Relaxed structures: P4/nmm BiOI(001) on P-3m1 La2O3(0001)

5 cells of BiOI(001) on 6 of La2O3(0001), with [100] along [11-20]; the film is strained by +2.1% and −1.8% in the plane and +0.6% along its normal. The learned potential PET-MAD placed the film on the substrate, for up to three pairs of terminations. DFT then relaxed up to 6 Å on each side of the interface, with the rest of the substrate held and the rest of the film rigid, and the same atoms of each slab alone.

The interface (20 Bi, 20 I, 36 La and 74 O atoms), relaxed in r2SCAN+rVV10:
150
Lattice="3.9241 0 0 0 20.3902 0 0 0 48" pbc="T T F"
O 3.923 2.262 6.593
O 1.961 5.66 6.593
O 3.923 9.059 6.593
O 1.961 12.457 6.593
O 3.923 15.856 6.593
O 1.961 19.254 6.593
La 1.959 1.127 7.221
La 3.921 4.525 7.221
La 1.959 7.924 7.221
La 3.921 11.322 7.221
La 1.959 14.72 7.221
La 3.921 18.119 7.221
O 0.003 0.007 8.756
O 1.965 3.405 8.756
O 0.003 6.803 8.756
O 1.965 10.202 8.756
O 0.003 13.6 8.756
O 1.965 16.998 8.756
La 3.921 2.263 10.25
La 1.959 5.662 10.25
La 3.921 9.06 10.25
La 1.959 12.459 10.25
La 3.921 15.857 10.25
La 1.959 19.255 10.25
O 1.964 1.134 10.923
O 0.002 4.532 10.923
O 1.964 7.93 10.923
O 0.002 11.329 10.923
O 1.964 14.727 10.923
O 0.002 18.126 10.923
O 0 2.266 12.689
O 1.962 5.664 12.689
O 0 9.062 12.689
O 1.962 12.461 12.689
O 0 15.859 12.689
O 1.962 19.257 12.689
La 1.962 1.133 13.347
La 0 4.531 13.347
La 1.962 7.929 13.347
La 0 11.328 13.347
La 1.962 14.726 13.347
La 0 18.125 13.347
O 0 0 14.838
O 1.962 3.398 14.838
O 0 6.797 14.838
O 1.962 10.195 14.838
O 0 13.593 14.838
O 1.962 16.992 14.838
La 0 2.266 16.328
La 1.962 5.664 16.328
La 0 9.062 16.328
La 1.962 12.461 16.328
La 0 15.859 16.328
La 1.962 19.257 16.328
O 1.962 1.133 16.986
O 0 4.531 16.986
O 1.962 7.929 16.986
O 0 11.328 16.986
O 1.962 14.726 16.986
O 0 18.125 16.986
O 0 2.265 18.775
O 1.962 5.655 18.771
O 0 9.055 18.763
O 1.963 12.461 18.767
O 3.924 15.868 18.767
O 1.962 19.264 18.776
La 1.962 1.137 19.438
La 0 4.529 19.433
La 1.961 7.926 19.421
La 0.003 11.323 19.418
La 1.961 14.73 19.422
La 0.001 18.129 19.433
O 3.915 0.012 20.936
O 1.972 3.397 20.933
O 3.911 6.789 20.903
O 1.974 10.179 20.867
O 3.913 13.601 20.876
O 1.971 16.998 20.906
La 3.912 2.268 22.448
La 1.974 5.668 22.414
La 3.909 9.058 22.365
La 1.979 12.458 22.352
La 3.909 15.854 22.393
La 1.975 19.259 22.432
O 0.029 11.328 22.928
O 0.021 4.553 23.033
O 1.935 7.95 22.98
O 1.935 14.704 22.968
O 0.022 18.106 23.015
O 1.943 1.133 23.055
I 2.976 3.063 26.064
I 3.03 7.135 26.055
I 2.909 11.24 26.062
I 3.048 15.333 26.066
I 2.945 19.409 26.07
Bi 1.043 1.045 27.904
Bi 0.994 5.127 27.903
Bi 1.034 9.198 27.905
Bi 1.021 13.27 27.909
Bi 1.007 17.352 27.904
O 2.974 1.042 29.145
O 1.02 3.088 29.098
O 2.988 5.124 29.139
O 1.025 7.168 29.098
O 2.978 9.2 29.13
O 1.009 11.232 29.097
O 2.983 13.273 29.133
O 1.028 15.306 29.096
O 2.987 17.349 29.141
O 1.014 19.39 29.098
Bi 2.982 3.081 30.336
Bi 2.982 7.159 30.336
Bi 2.982 11.237 30.336
Bi 2.982 15.315 30.336
Bi 2.982 19.393 30.336
I 1.019 1.041 32.179
I 1.019 5.119 32.179
I 1.019 9.197 32.179
I 1.019 13.275 32.179
I 1.019 17.354 32.179
I 2.985 3.08 35.335
I 2.985 7.158 35.335
I 2.985 11.236 35.335
I 2.985 15.314 35.335
I 2.985 19.392 35.335
Bi 1.023 1.041 37.179
Bi 1.023 5.119 37.179
Bi 1.023 9.197 37.179
Bi 1.023 13.275 37.179
Bi 1.023 17.354 37.179
O 2.985 1.038 38.42
O 1.022 3.078 38.375
O 2.985 5.116 38.42
O 1.022 7.156 38.375
O 2.985 9.194 38.42
O 1.022 11.235 38.375
O 2.985 13.272 38.42
O 1.022 15.312 38.375
O 2.985 17.351 38.42
O 1.022 19.391 38.375
Bi 2.981 3.075 39.611
Bi 2.981 7.153 39.611
Bi 2.981 11.231 39.611
Bi 2.981 15.309 39.611
Bi 2.981 19.387 39.611
I 1.021 1.043 41.467
I 1.021 5.121 41.467
I 1.021 9.199 41.467
I 1.021 13.277 41.467
I 1.021 17.355 41.467

The strained slab of P4/nmm BiOI(001) alone (20 Bi, 20 I and 20 O atoms), relaxed in r2SCAN+rVV10:
60
Lattice="3.9241 0 0 0 20.3902 0 0 0 28.8" pbc="T T F"
I 2.985 3.081 6.689
I 2.985 7.159 6.689
I 2.985 11.237 6.689
I 2.985 15.315 6.689
I 2.985 19.393 6.689
Bi 1.019 1.041 8.546
Bi 1.019 5.119 8.546
Bi 1.019 9.197 8.546
Bi 1.019 13.275 8.546
Bi 1.019 17.353 8.546
O 1.021 3.08 9.739
O 1.021 7.159 9.739
O 1.021 11.236 9.739
O 1.021 15.315 9.739
O 1.021 19.393 9.739
O 2.983 1.04 9.783
O 2.983 5.118 9.783
O 2.983 9.196 9.783
O 2.983 13.274 9.783
O 2.983 17.352 9.783
Bi 2.984 3.081 10.979
Bi 2.984 7.159 10.979
Bi 2.984 11.237 10.979
Bi 2.984 15.315 10.979
Bi 2.984 19.393 10.979
I 1.021 1.042 12.822
I 1.021 5.12 12.822
I 1.021 9.198 12.822
I 1.021 13.276 12.822
I 1.021 17.354 12.822
I 2.987 3.08 15.979
I 2.987 7.158 15.979
I 2.987 11.236 15.979
I 2.987 15.314 15.979
I 2.987 19.392 15.979
Bi 1.025 1.042 17.822
Bi 1.025 5.12 17.822
Bi 1.025 9.198 17.822
Bi 1.025 13.276 17.822
Bi 1.025 17.354 17.822
O 1.024 3.079 19.019
O 1.024 7.157 19.019
O 1.024 11.235 19.019
O 1.024 15.313 19.019
O 1.024 19.391 19.019
O 2.987 1.039 19.063
O 2.987 5.117 19.063
O 2.987 9.195 19.063
O 2.987 13.273 19.063
O 2.987 17.351 19.063
Bi 2.983 3.075 20.254
Bi 2.983 7.153 20.254
Bi 2.983 11.231 20.254
Bi 2.983 15.309 20.254
Bi 2.983 19.387 20.254
I 1.023 1.043 22.111
I 1.023 5.121 22.111
I 1.023 9.199 22.111
I 1.023 13.277 22.111
I 1.023 17.355 22.111
